Relaxed structures: Pm-3m Mg3NF3(100) on I4/mmm Ca4Bi2O(001)

5 cells of Mg3NF3(100) on 4 of Ca4Bi2O(001), with [02-1] along [010]; the film is strained by +1.0% and +1.0% in the plane and −0.3% along its normal. The learned potential PET-MAD placed the film on the substrate, for up to three pairs of terminations. DFT then relaxed up to 6 Å on each side of the interface, with the rest of the substrate held and the rest of the film rigid, and the same atoms of each slab alone.

The interface (24 Bi, 48 Ca, 75 F, 75 Mg, 25 N and 12 O atoms), relaxed in r2SCAN+rVV10:
259
Lattice="9.4436 0 0 0 9.4436 0 0 0 57.6" pbc="T T F"
Ca 4.719 0 7.134
Ca 9.441 0 7.134
Ca 4.719 4.722 7.134
Ca 9.441 4.722 7.134
Bi 2.355 2.361 7.278
Bi 7.077 2.361 7.278
Bi 2.355 7.083 7.278
Bi 7.077 7.083 7.278
O 4.721 4.72 9.595
O 9.442 4.72 9.595
O 4.721 9.442 9.595
O 9.442 9.442 9.595
Ca 2.358 -0.001 9.659
Ca 7.08 -0.001 9.659
Ca 0 2.36 9.66
Ca 4.721 2.36 9.66
Ca 2.358 4.721 9.659
Ca 7.08 4.721 9.659
Ca 0 7.082 9.66
Ca 4.721 7.082 9.66
Bi 2.361 2.361 11.978
Bi 7.083 2.361 11.978
Bi 2.361 7.083 11.978
Bi 7.083 7.083 11.978
Ca 0 0 12.35
Ca 4.722 0 12.35
Ca 0 4.722 12.35
Ca 4.722 4.722 12.35
Ca 2.361 2.361 15.207
Ca 7.083 2.361 15.207
Ca 2.361 7.083 15.207
Ca 7.083 7.083 15.207
Bi 0 0 15.579
Bi 4.722 0 15.579
Bi 0 4.722 15.579
Bi 4.722 4.722 15.579
Ca 2.361 0 17.895
Ca 7.083 0 17.895
Ca 0 2.361 17.895
O 2.361 2.361 17.895
Ca 4.722 2.361 17.895
O 7.083 2.361 17.895
Ca 2.361 4.722 17.895
Ca 7.083 4.722 17.895
Ca 0 7.083 17.895
O 2.361 7.083 17.895
Ca 4.722 7.083 17.895
O 7.083 7.083 17.895
Bi 0 0 20.211
Bi 4.722 0 20.211
Bi 0 4.722 20.211
Bi 4.722 4.722 20.211
Ca 2.361 2.361 20.583
Ca 7.083 2.361 20.583
Ca 2.361 7.083 20.583
Ca 7.083 7.083 20.583
Ca 0 0 23.441
Ca 4.722 0 23.441
Ca 0 4.722 23.441
Ca 4.722 4.722 23.441
Bi 2.361 2.361 23.812
Bi 7.083 2.361 23.812
Bi 2.361 7.083 23.812
Bi 7.083 7.083 23.812
O 0 0 25.776
Ca 4.717 2.317 26.096
Ca 2.317 4.726 26.096
Ca 7.127 4.717 26.096
Ca 4.726 7.127 26.096
Ca 2.296 0.009 26.156
O 4.722 0 26.185
Ca 9.435 2.296 26.156
O 0 4.722 26.185
O 4.722 4.722 26.184
Ca 0.008 7.147 26.156
Ca 7.147 9.436 26.156
Ca 4.723 4.722 28.445
Bi 7.056 2.301 28.48
Bi 2.302 2.388 28.48
Bi 2.388 7.142 28.48
Bi 7.143 7.056 28.48
Ca 4.721 0 28.731
Ca 0.001 4.722 28.731
Ca 9.44 -0.001 29.938
F 4.72 0 31.131
F 9.44 4.721 31.131
F 1.746 0.761 31.419
Mg 6.581 1.156 31.394
F 8.679 1.75 31.419
Mg 1.153 2.857 31.394
Mg 8.282 6.584 31.393
F 0.758 7.693 31.418
Mg 2.854 8.286 31.393
F 7.69 8.682 31.419
F 5.585 2.918 31.574
F 2.914 3.854 31.575
F 6.52 5.587 31.574
F 3.851 6.524 31.575
Mg 4.717 4.72 31.692
Mg 4.718 -0.001 33.491
Mg 1.886 0.916 33.487
N 6.597 0.964 33.494
F 3.762 1.863 33.546
Mg 8.523 1.889 33.487
N 0.96 2.841 33.494
F 7.576 3.765 33.546
Mg 9.44 4.721 33.492
F 1.86 5.677 33.547
N 8.475 6.6 33.493
Mg 0.913 7.553 33.486
F 5.674 7.579 33.546
N 2.839 8.479 33.493
Mg 7.55 8.526 33.486
Mg 5.656 2.835 33.602
Mg 2.832 3.782 33.603
Mg 6.603 5.66 33.602
Mg 3.779 6.607 33.602
F 9.44 9.443 33.578
N 4.718 4.721 33.683
F 1.881 0.939 35.608
Mg 6.615 0.93 35.617
F 8.499 1.884 35.608
Mg 0.927 2.824 35.617
F 9.44 4.721 35.61
Mg 8.509 6.618 35.616
F 0.936 7.558 35.607
Mg 2.821 8.512 35.617
F 7.555 8.502 35.608
F 4.718 9.443 35.61
F 5.674 2.81 35.659
F 2.807 3.765 35.659
Mg 4.718 4.721 35.683
F 6.629 5.677 35.659
F 3.761 6.632 35.659
Mg 4.718 -0.001 37.721
F 9.44 -0.001 37.721
Mg 1.885 0.944 37.721
N 6.606 0.944 37.721
F 3.773 1.888 37.721
Mg 8.495 1.888 37.721
N 0.94 2.832 37.721
Mg 5.662 2.832 37.721
Mg 2.829 3.777 37.721
F 7.551 3.777 37.721
N 4.718 4.721 37.721
Mg 9.44 4.721 37.721
F 1.885 5.665 37.721
Mg 6.606 5.665 37.721
Mg 3.773 6.61 37.721
N 8.495 6.61 37.721
Mg 0.94 7.554 37.721
F 5.662 7.554 37.721
N 2.829 8.498 37.721
Mg 7.551 8.498 37.721
F 4.718 -0.001 39.806
F 1.885 0.944 39.806
Mg 6.606 0.944 39.806
F 8.495 1.888 39.806
Mg 0.94 2.832 39.806
F 5.662 2.832 39.806
F 2.829 3.777 39.806
Mg 4.718 4.721 39.806
F 9.44 4.721 39.806
F 6.606 5.665 39.806
F 3.773 6.61 39.806
Mg 8.495 6.61 39.806
F 0.94 7.554 39.806
Mg 2.829 8.498 39.806
F 7.551 8.498 39.806
Mg 4.718 -0.001 41.892
F 9.44 -0.001 41.892
Mg 1.885 0.944 41.892
N 6.606 0.944 41.892
F 3.773 1.888 41.892
Mg 8.495 1.888 41.892
N 0.94 2.832 41.892
Mg 5.662 2.832 41.892
Mg 2.829 3.777 41.892
F 7.551 3.777 41.892
N 4.718 4.721 41.892
Mg 9.44 4.721 41.892
F 1.885 5.665 41.892
Mg 6.606 5.665 41.892
Mg 3.773 6.61 41.892
N 8.495 6.61 41.892
Mg 0.94 7.554 41.892
F 5.662 7.554 41.892
N 2.829 8.498 41.892
Mg 7.551 8.498 41.892
F 4.718 -0.001 43.977
F 1.885 0.944 43.977
Mg 6.606 0.944 43.977
F 8.495 1.888 43.977
Mg 0.94 2.832 43.977
F 5.662 2.832 43.977
F 2.829 3.777 43.977
Mg 4.718 4.721 43.977
F 9.44 4.721 43.977
F 6.606 5.665 43.977
F 3.773 6.61 43.977
Mg 8.495 6.61 43.977
F 0.94 7.554 43.977
Mg 2.829 8.498 43.977
F 7.551 8.498 43.977
F 9.438 0 46.058
Mg 1.885 0.944 46.069
N 6.606 0.943 46.061
F 3.772 1.889 46.058
Mg 8.495 1.888 46.069
N 0.94 2.832 46.061
Mg 5.662 2.833 46.069
Mg 2.829 3.776 46.069
F 7.55 3.777 46.058
N 4.717 4.72 46.061
Mg 9.44 4.721 46.069
F 1.883 5.666 46.058
Mg 6.606 5.665 46.069
Mg 3.774 6.61 46.069
N 8.495 6.609 46.061
Mg 0.94 7.554 46.069
F 5.661 7.555 46.058
N 2.828 8.498 46.061
Mg 7.551 8.499 46.069
Mg 4.717 9.443 46.069
F 1.88 0.941 48.153
Mg 6.601 0.942 48.16
F 8.492 1.887 48.153
Mg 0.935 2.831 48.16
F 5.657 2.83 48.153
F 2.826 3.776 48.153
Mg 4.713 4.72 48.16
F 9.435 4.719 48.153
F 6.604 5.664 48.153
F 3.768 6.607 48.153
Mg 8.49 6.609 48.16
F 0.937 7.553 48.153
Mg 2.824 8.497 48.16
F 7.546 8.496 48.153
F 4.715 9.442 48.153
N 6.601 0.943 50.246
N 0.934 2.832 50.246
N 4.712 4.72 50.246
N 8.489 6.609 50.246
N 2.823 8.498 50.246
Mg 4.713 -0.001 50.276
Mg 1.879 0.943 50.275
Mg 8.49 1.888 50.276
Mg 5.657 2.832 50.275
Mg 2.824 3.777 50.276
Mg 9.434 4.721 50.275
Mg 6.601 5.666 50.276
Mg 3.768 6.61 50.275
Mg 0.935 7.554 50.276
Mg 7.545 8.498 50.275
F 3.767 1.887 50.464
F 7.545 3.776 50.464
F 1.879 5.664 50.464
F 5.656 7.553 50.464
F 9.434 9.442 50.464

The strained slab of Pm-3m Mg3NF3(100) alone (75 F, 75 Mg and 25 N atoms), relaxed in r2SCAN+rVV10:
175
Lattice="9.4436 0 0 0 9.4436 0 0 0 33.6" pbc="T T F"
F 1.886 0.944 7.273
F 8.496 1.887 7.273
F 5.664 2.833 7.273
F 2.83 3.777 7.273
F 9.441 4.722 7.273
F 6.607 5.665 7.273
F 3.775 6.61 7.273
F 0.941 7.554 7.273
F 7.552 8.499 7.273
F 4.719 9.443 7.273
Mg 6.608 0.944 7.37
Mg 0.942 2.832 7.37
Mg 4.719 4.721 7.37
Mg 8.496 6.61 7.37
Mg 2.83 8.499 7.37
Mg 4.719 -0.001 9.379
F 9.441 -0.001 9.405
Mg 1.886 0.943 9.38
N 6.608 0.944 9.4
F 3.775 1.888 9.405
Mg 8.496 1.888 9.379
N 0.942 2.832 9.4
Mg 5.663 2.832 9.379
Mg 2.83 3.777 9.379
F 7.552 3.777 9.405
N 4.719 4.721 9.4
Mg 9.441 4.721 9.379
F 1.886 5.665 9.405
Mg 6.608 5.666 9.379
Mg 3.775 6.61 9.379
N 8.497 6.61 9.4
Mg 0.942 7.554 9.379
F 5.663 7.554 9.404
N 2.83 8.499 9.4
Mg 7.552 8.498 9.379
F 4.72 -0.001 11.476
F 1.887 0.944 11.477
Mg 6.609 0.944 11.484
F 8.498 1.888 11.476
Mg 0.943 2.832 11.484
F 5.664 2.833 11.477
F 2.832 3.777 11.477
Mg 4.72 4.721 11.484
F 9.441 4.721 11.476
F 6.609 5.665 11.476
F 3.776 6.61 11.476
Mg 8.498 6.61 11.484
F 0.943 7.554 11.476
Mg 2.832 8.498 11.484
F 7.553 8.499 11.476
F 0 0 13.569
Mg 4.721 0 13.569
Mg 1.888 0.944 13.569
N 6.61 0.944 13.569
F 3.777 1.888 13.569
Mg 8.499 1.888 13.569
N 0.944 2.833 13.569
Mg 5.666 2.833 13.569
Mg 2.833 3.777 13.569
F 7.555 3.777 13.569
Mg 0 4.721 13.569
N 4.721 4.721 13.569
F 1.888 5.666 13.569
Mg 6.61 5.666 13.569
Mg 3.777 6.61 13.569
N 8.499 6.61 13.569
Mg 0.944 7.555 13.569
F 5.666 7.555 13.569
N 2.833 8.499 13.569
Mg 7.555 8.499 13.569
F 4.721 0 15.655
F 1.888 0.944 15.655
Mg 6.61 0.944 15.655
F 8.499 1.888 15.655
Mg 0.944 2.833 15.655
F 5.666 2.833 15.655
F 2.833 3.777 15.655
F 0 4.721 15.655
Mg 4.721 4.721 15.655
F 6.61 5.666 15.655
F 3.777 6.61 15.655
Mg 8.499 6.61 15.655
F 0.944 7.555 15.655
Mg 2.833 8.499 15.655
F 7.555 8.499 15.655
F 0 0 17.74
Mg 4.721 0 17.74
Mg 1.888 0.944 17.74
N 6.61 0.944 17.74
F 3.777 1.888 17.74
Mg 8.499 1.888 17.74
N 0.944 2.833 17.74
Mg 5.666 2.833 17.74
Mg 2.833 3.777 17.74
F 7.555 3.777 17.74
Mg 0 4.721 17.74
N 4.721 4.721 17.74
F 1.888 5.666 17.74
Mg 6.61 5.666 17.74
Mg 3.777 6.61 17.74
N 8.499 6.61 17.74
Mg 0.944 7.555 17.74
F 5.666 7.555 17.74
N 2.833 8.499 17.74
Mg 7.555 8.499 17.74
F 4.721 0 19.825
F 1.888 0.944 19.825
Mg 6.61 0.944 19.825
F 8.499 1.888 19.825
Mg 0.944 2.833 19.825
F 5.666 2.833 19.825
F 2.833 3.777 19.825
F 0 4.721 19.825
Mg 4.721 4.721 19.825
F 6.61 5.666 19.825
F 3.777 6.61 19.825
Mg 8.499 6.61 19.825
F 0.944 7.555 19.825
Mg 2.833 8.499 19.825
F 7.555 8.499 19.825
Mg 4.721 -0.001 21.917
F 9.442 0 21.907
Mg 1.889 0.944 21.918
N 6.61 0.943 21.91
F 3.776 1.889 21.907
Mg 8.498 1.888 21.917
N 0.943 2.832 21.91
Mg 5.666 2.833 21.918
Mg 2.832 3.777 21.917
F 7.553 3.778 21.907
Mg 0 4.722 21.918
N 4.721 4.721 21.91
F 1.887 5.667 21.907
Mg 6.61 5.665 21.917
Mg 3.777 6.61 21.918
N 8.498 6.61 21.91
Mg 0.944 7.554 21.917
F 5.665 7.555 21.907
N 2.832 8.498 21.91
Mg 7.555 8.499 21.918
F 1.883 0.942 24.002
Mg 6.605 0.943 24.008
F 8.496 1.887 24.002
Mg 0.939 2.831 24.008
F 5.661 2.83 24.002
F 2.83 3.776 24.002
Mg 4.716 4.72 24.008
F 9.438 4.719 24.002
F 6.607 5.665 24.002
F 3.772 6.608 24.002
Mg 8.494 6.609 24.008
F 0.941 7.553 24.002
Mg 2.828 8.498 24.008
F 7.55 8.496 24.002
F 4.718 9.442 24.002
Mg 4.716 0 26.124
Mg 1.883 0.944 26.123
N 6.604 0.943 26.095
Mg 8.494 1.889 26.124
N 0.938 2.832 26.095
Mg 5.66 2.832 26.123
Mg 2.828 3.777 26.124
N 4.716 4.721 26.095
Mg 9.438 4.721 26.123
Mg 6.605 5.666 26.124
Mg 3.772 6.61 26.123
N 8.493 6.609 26.095
Mg 0.939 7.555 26.124
N 2.827 8.498 26.095
Mg 7.549 8.499 26.123
F 3.771 1.887 26.312
F 7.548 3.776 26.312
F 1.882 5.665 26.312
F 5.66 7.553 26.312
F 9.437 9.442 26.312

The interface (24 Bi, 48 Ca, 75 F, 75 Mg, 25 N and 12 O atoms), relaxed in r2SCAN+rVV10:
259
Lattice="9.4436 0 0 0 9.4436 0 0 0 57.6" pbc="T T F"
Ca 4.719 0 7.08
Ca 9.441 0 7.08
Ca 4.719 4.722 7.08
Ca 9.441 4.722 7.08
Bi 2.355 2.361 7.223
Bi 7.077 2.361 7.223
Bi 2.355 7.083 7.223
Bi 7.077 7.083 7.223
O 4.721 4.72 9.541
O 9.442 4.72 9.541
O 4.721 9.442 9.541
O 9.442 9.442 9.541
Ca 2.358 -0.001 9.605
Ca 7.08 -0.001 9.605
Ca 0 2.36 9.606
Ca 4.721 2.36 9.606
Ca 2.358 4.721 9.605
Ca 7.08 4.721 9.605
Ca 0 7.082 9.606
Ca 4.721 7.082 9.606
Bi 2.361 2.361 11.924
Bi 7.083 2.361 11.924
Bi 2.361 7.083 11.924
Bi 7.083 7.083 11.924
Ca 0 0 12.295
Ca 4.722 0 12.295
Ca 0 4.722 12.295
Ca 4.722 4.722 12.295
Ca 2.361 2.361 15.153
Ca 7.083 2.361 15.153
Ca 2.361 7.083 15.153
Ca 7.083 7.083 15.153
Bi 0 0 15.525
Bi 4.722 0 15.525
Bi 0 4.722 15.525
Bi 4.722 4.722 15.525
Ca 2.361 0 17.841
Ca 7.083 0 17.841
Ca 0 2.361 17.841
O 2.361 2.361 17.841
Ca 4.722 2.361 17.841
O 7.083 2.361 17.841
Ca 2.361 4.722 17.841
Ca 7.083 4.722 17.841
Ca 0 7.083 17.841
O 2.361 7.083 17.841
Ca 4.722 7.083 17.841
O 7.083 7.083 17.841
Bi 0 0 20.157
Bi 4.722 0 20.157
Bi 0 4.722 20.157
Bi 4.722 4.722 20.157
Ca 2.361 2.361 20.528
Ca 7.083 2.361 20.528
Ca 2.361 7.083 20.528
Ca 7.083 7.083 20.528
Ca 0 0 23.386
Ca 4.722 0 23.386
Ca 0 4.722 23.386
Ca 4.722 4.722 23.386
Bi 2.361 2.361 23.758
Bi 7.083 2.361 23.758
Bi 2.361 7.083 23.758
Bi 7.083 7.083 23.758
O 0.015 4.718 25.842
O 4.709 4.73 25.842
Ca 0.005 2.406 26.033
Ca 2.364 4.724 26.04
Ca 4.728 7.044 26.026
Ca 2.369 0.006 26.06
Ca 7.083 0.008 26.059
Ca 4.736 2.421 26.104
Ca 7.082 4.713 26.074
Ca 9.429 7.026 26.078
O 4.732 0 26.193
O 9.442 0.002 26.184
Bi 2.441 2.36 28.429
Bi 7.102 2.408 28.43
Bi 7.087 7.009 28.396
Bi 2.277 7.12 28.414
Ca 9.413 0.036 28.559
Ca 4.775 9.399 28.607
Ca 0.146 4.457 29.082
Ca 4.562 5.069 29.087
F 5.118 8.743 31.126
Mg 6.187 6.825 31.436
Mg 3.202 7.736 31.438
F 8.966 1.139 31.453
Mg 1.427 2.075 31.491
N 0.392 4.043 31.521
N 4.274 5.785 31.537
Mg 7.921 3 31.56
Mg 7.058 0.222 31.67
Mg 2.327 4.923 31.722
F 7.053 4.914 31.698
N 2.326 0.182 31.753
Mg 4.174 1.18 31.813
N 6.065 2.049 31.846
F 3.256 3.055 31.845
Mg 8.906 5.938 31.844
N 8.014 7.813 31.812
Mg 5.198 3.913 31.925
F 1.386 6.788 31.856
Mg 0.464 8.682 31.891
Mg 2.344 0.189 33.827
F 1.346 2.11 33.767
F 8.032 3.014 33.782
Mg 0.421 3.924 33.775
F 2.325 4.924 33.758
F 8.922 5.822 33.837
Mg 4.244 5.94 33.779
F 6.068 6.838 33.799
F 3.323 7.739 33.781
F 7.041 0.193 33.869
F 4.212 1.106 33.869
Mg 6.156 2.037 33.878
F 5.169 4.03 33.879
Mg 7.91 7.779 33.861
F 0.439 8.723 33.888
N 2.328 0.199 35.918
Mg 4.214 1.144 35.931
F 8.935 1.143 35.929
Mg 1.382 2.088 35.896
N 6.112 2.092 35.933
F 3.274 3.033 35.902
Mg 8.002 3.038 35.918
N 0.444 3.974 35.899
Mg 5.157 3.985 35.923
Mg 2.329 4.923 35.889
F 7.05 4.92 35.918
N 4.21 5.872 35.906
Mg 8.941 5.86 35.911
F 1.38 6.809 35.9
Mg 6.095 6.806 35.923
N 7.986 7.747 35.929
Mg 3.273 7.754 35.906
Mg 0.438 8.697 35.928
F 5.162 8.702 35.935
Mg 7.05 0.197 35.95
Mg 2.328 0.2 38.008
F 7.05 0.2 38.008
F 4.216 1.144 38.008
F 1.383 2.089 38.008
Mg 6.105 2.089 38.008
F 7.994 3.033 38.008
Mg 0.439 3.977 38.008
F 5.161 3.977 38.008
F 2.328 4.922 38.008
Mg 4.216 5.866 38.008
F 8.938 5.866 38.008
F 6.105 6.811 38.008
F 3.272 7.755 38.008
Mg 7.994 7.755 38.008
F 0.439 8.699 38.008
N 2.328 0.2 40.093
Mg 7.05 0.2 40.093
Mg 4.216 1.144 40.093
F 8.938 1.144 40.093
Mg 1.383 2.089 40.093
N 6.105 2.089 40.093
F 3.272 3.033 40.093
Mg 7.994 3.033 40.093
N 0.439 3.977 40.093
Mg 5.161 3.977 40.093
Mg 2.328 4.922 40.093
F 7.05 4.922 40.093
N 4.216 5.866 40.093
Mg 8.938 5.866 40.093
F 1.383 6.811 40.093
Mg 6.105 6.811 40.093
Mg 3.272 7.755 40.093
N 7.994 7.755 40.093
Mg 0.439 8.699 40.093
F 5.161 8.699 40.093
Mg 2.328 0.2 42.179
F 7.05 0.2 42.179
F 4.216 1.144 42.179
F 1.383 2.089 42.179
Mg 6.105 2.089 42.179
F 7.994 3.033 42.179
Mg 0.439 3.977 42.179
F 5.161 3.977 42.179
F 2.328 4.922 42.179
Mg 4.216 5.866 42.179
F 8.938 5.866 42.179
F 6.105 6.811 42.179
F 3.272 7.755 42.179
Mg 7.994 7.755 42.179
F 0.439 8.699 42.179
N 2.328 0.2 44.264
Mg 7.05 0.2 44.264
Mg 4.216 1.144 44.264
F 8.938 1.144 44.264
Mg 1.383 2.089 44.264
N 6.105 2.089 44.264
F 3.272 3.033 44.264
Mg 7.994 3.033 44.264
N 0.439 3.977 44.264
Mg 5.161 3.977 44.264
Mg 2.328 4.922 44.264
F 7.05 4.922 44.264
N 4.216 5.866 44.264
Mg 8.938 5.866 44.264
F 1.383 6.811 44.264
Mg 6.105 6.811 44.264
Mg 3.272 7.755 44.264
N 7.994 7.755 44.264
Mg 0.439 8.699 44.264
F 5.161 8.699 44.264
Mg 2.326 0.2 46.35
F 7.046 0.199 46.35
F 4.214 1.144 46.35
F 1.379 2.088 46.35
Mg 6.103 2.089 46.35
F 7.991 3.033 46.35
Mg 0.437 3.977 46.35
F 5.157 3.976 46.35
F 2.325 4.922 46.35
Mg 4.215 5.866 46.35
F 8.934 5.865 46.35
F 6.103 6.811 46.35
F 3.268 7.754 46.35
Mg 7.992 7.755 46.35
F 0.436 8.699 46.35
N 2.324 0.199 48.431
F 8.934 1.144 48.419
N 6.101 2.087 48.431
F 3.268 3.033 48.419
N 0.435 3.976 48.431
F 7.045 4.921 48.419
N 4.213 5.865 48.431
F 1.379 6.81 48.419
N 7.99 7.754 48.431
F 5.157 8.699 48.419
Mg 7.044 0.198 48.459
Mg 4.213 1.144 48.457
Mg 1.378 2.087 48.459
Mg 7.99 3.033 48.457
Mg 5.155 3.976 48.459
Mg 2.324 4.921 48.457
Mg 8.933 5.864 48.459
Mg 6.101 6.81 48.457
Mg 3.267 7.753 48.459
Mg 0.435 8.699 48.457
Mg 2.324 0.199 50.475
F 7.041 0.199 50.545
F 4.21 1.147 50.544
F 1.375 2.088 50.545
Mg 6.101 2.087 50.475
F 7.988 3.036 50.544
Mg 0.435 3.976 50.475
F 5.152 3.977 50.545
F 2.322 4.925 50.544
Mg 4.213 5.865 50.475
F 8.93 5.865 50.545
F 6.099 6.813 50.544
F 3.263 7.754 50.545
Mg 7.99 7.753 50.475
F 0.433 8.702 50.544

The strained slab of Pm-3m Mg3NF3(100) alone (75 F, 75 Mg and 25 N atoms), relaxed in r2SCAN+rVV10:
175
Lattice="9.4436 0 0 0 9.4436 0 0 0 33.6" pbc="T T F"
F 8.944 1.149 7.308
F 3.277 3.038 7.309
F 7.055 4.926 7.309
F 1.389 6.815 7.309
F 5.166 8.704 7.308
N 2.333 0.205 7.505
Mg 7.055 0.205 7.487
Mg 4.222 1.149 7.487
Mg 1.389 2.093 7.488
N 6.111 2.094 7.505
Mg 8 3.038 7.487
N 0.445 3.982 7.505
Mg 5.166 3.982 7.488
Mg 2.333 4.927 7.487
N 4.222 5.871 7.505
Mg 8.944 5.871 7.488
Mg 6.111 6.815 7.487
Mg 3.278 7.76 7.487
N 8 7.76 7.505
Mg 0.445 8.704 7.487
Mg 2.334 0.205 9.593
F 7.056 0.204 9.588
F 4.223 1.149 9.588
F 1.389 2.093 9.588
Mg 6.112 2.093 9.593
F 8.001 3.038 9.588
Mg 0.446 3.982 9.593
F 5.167 3.982 9.588
F 2.335 4.926 9.588
Mg 4.223 5.871 9.593
F 8.944 5.87 9.588
F 6.112 6.816 9.588
F 3.278 7.76 9.588
Mg 8.001 7.76 9.593
F 0.446 8.704 9.588
N 2.336 0.205 11.683
Mg 7.057 0.205 11.685
Mg 4.224 1.15 11.684
F 8.946 1.149 11.68
Mg 1.391 2.094 11.684
N 6.113 2.094 11.683
F 3.28 3.038 11.68
Mg 8.002 3.038 11.685
N 0.447 3.982 11.683
Mg 5.168 3.982 11.684
Mg 2.335 4.927 11.685
F 7.057 4.927 11.681
N 4.224 5.871 11.683
Mg 8.946 5.871 11.684
F 1.391 6.816 11.68
Mg 6.113 6.816 11.684
Mg 3.28 7.76 11.685
N 8.002 7.76 11.683
Mg 0.447 8.704 11.685
F 5.168 8.704 11.68
Mg 2.337 0.205 13.774
F 7.059 0.205 13.774
F 4.226 1.149 13.774
F 1.392 2.094 13.774
Mg 6.114 2.094 13.774
F 8.003 3.038 13.774
Mg 0.448 3.982 13.774
F 5.17 3.982 13.774
F 2.337 4.927 13.774
Mg 4.226 5.871 13.774
F 8.947 5.871 13.774
F 6.114 6.816 13.774
F 3.281 7.76 13.774
Mg 8.003 7.76 13.774
F 0.448 8.704 13.774
N 2.337 0.205 15.86
Mg 7.059 0.205 15.86
Mg 4.226 1.149 15.86
F 8.947 1.149 15.86
Mg 1.392 2.094 15.86
N 6.114 2.094 15.86
F 3.281 3.038 15.86
Mg 8.003 3.038 15.86
N 0.448 3.982 15.86
Mg 5.17 3.982 15.86
Mg 2.337 4.927 15.86
F 7.059 4.927 15.86
N 4.226 5.871 15.86
Mg 8.947 5.871 15.86
F 1.392 6.816 15.86
Mg 6.114 6.816 15.86
Mg 3.281 7.76 15.86
N 8.003 7.76 15.86
Mg 0.448 8.704 15.86
F 5.17 8.704 15.86
Mg 2.337 0.205 17.945
F 7.059 0.205 17.945
F 4.226 1.149 17.945
F 1.392 2.094 17.945
Mg 6.114 2.094 17.945
F 8.003 3.038 17.945
Mg 0.448 3.982 17.945
F 5.17 3.982 17.945
F 2.337 4.927 17.945
Mg 4.226 5.871 17.945
F 8.947 5.871 17.945
F 6.114 6.816 17.945
F 3.281 7.76 17.945
Mg 8.003 7.76 17.945
F 0.448 8.704 17.945
N 2.337 0.205 20.03
Mg 7.059 0.205 20.03
Mg 4.226 1.149 20.03
F 8.947 1.149 20.03
Mg 1.392 2.094 20.03
N 6.114 2.094 20.03
F 3.281 3.038 20.03
Mg 8.003 3.038 20.03
N 0.448 3.982 20.03
Mg 5.17 3.982 20.03
Mg 2.337 4.927 20.03
F 7.059 4.927 20.03
N 4.226 5.871 20.03
Mg 8.947 5.871 20.03
F 1.392 6.816 20.03
Mg 6.114 6.816 20.03
Mg 3.281 7.76 20.03
N 8.003 7.76 20.03
Mg 0.448 8.704 20.03
F 5.17 8.704 20.03
Mg 2.335 0.205 22.116
F 7.055 0.204 22.116
F 4.223 1.149 22.116
F 1.389 2.093 22.116
Mg 6.112 2.094 22.116
F 8 3.038 22.116
Mg 0.446 3.982 22.116
F 5.166 3.981 22.116
F 2.334 4.927 22.116
Mg 4.224 5.871 22.116
F 8.943 5.87 22.116
F 6.112 6.816 22.116
F 3.277 7.759 22.116
Mg 8.001 7.76 22.116
F 0.445 8.704 22.116
N 2.333 0.204 24.197
Mg 7.053 0.203 24.225
Mg 4.222 1.149 24.223
F 8.943 1.149 24.185
Mg 1.387 2.092 24.225
N 6.11 2.093 24.197
F 3.277 3.038 24.185
Mg 7.999 3.038 24.223
N 0.444 3.981 24.197
Mg 5.164 3.981 24.225
Mg 2.333 4.926 24.223
F 7.054 4.926 24.185
N 4.222 5.87 24.197
Mg 8.942 5.87 24.225
F 1.388 6.815 24.185
Mg 6.111 6.815 24.223
Mg 3.276 7.758 24.225
N 7.999 7.759 24.197
Mg 0.444 8.704 24.223
F 5.166 8.704 24.185
Mg 2.333 0.204 26.241
Mg 6.11 2.092 26.241
Mg 0.444 3.981 26.241
Mg 4.221 5.87 26.241
Mg 7.999 7.758 26.241
F 7.05 0.204 26.311
F 4.219 1.152 26.309
F 1.384 2.093 26.311
F 7.997 3.041 26.309
F 5.161 3.982 26.311
F 2.331 4.93 26.309
F 8.939 5.87 26.311
F 6.108 6.819 26.309
F 3.272 7.759 26.311
F 0.442 8.707 26.309
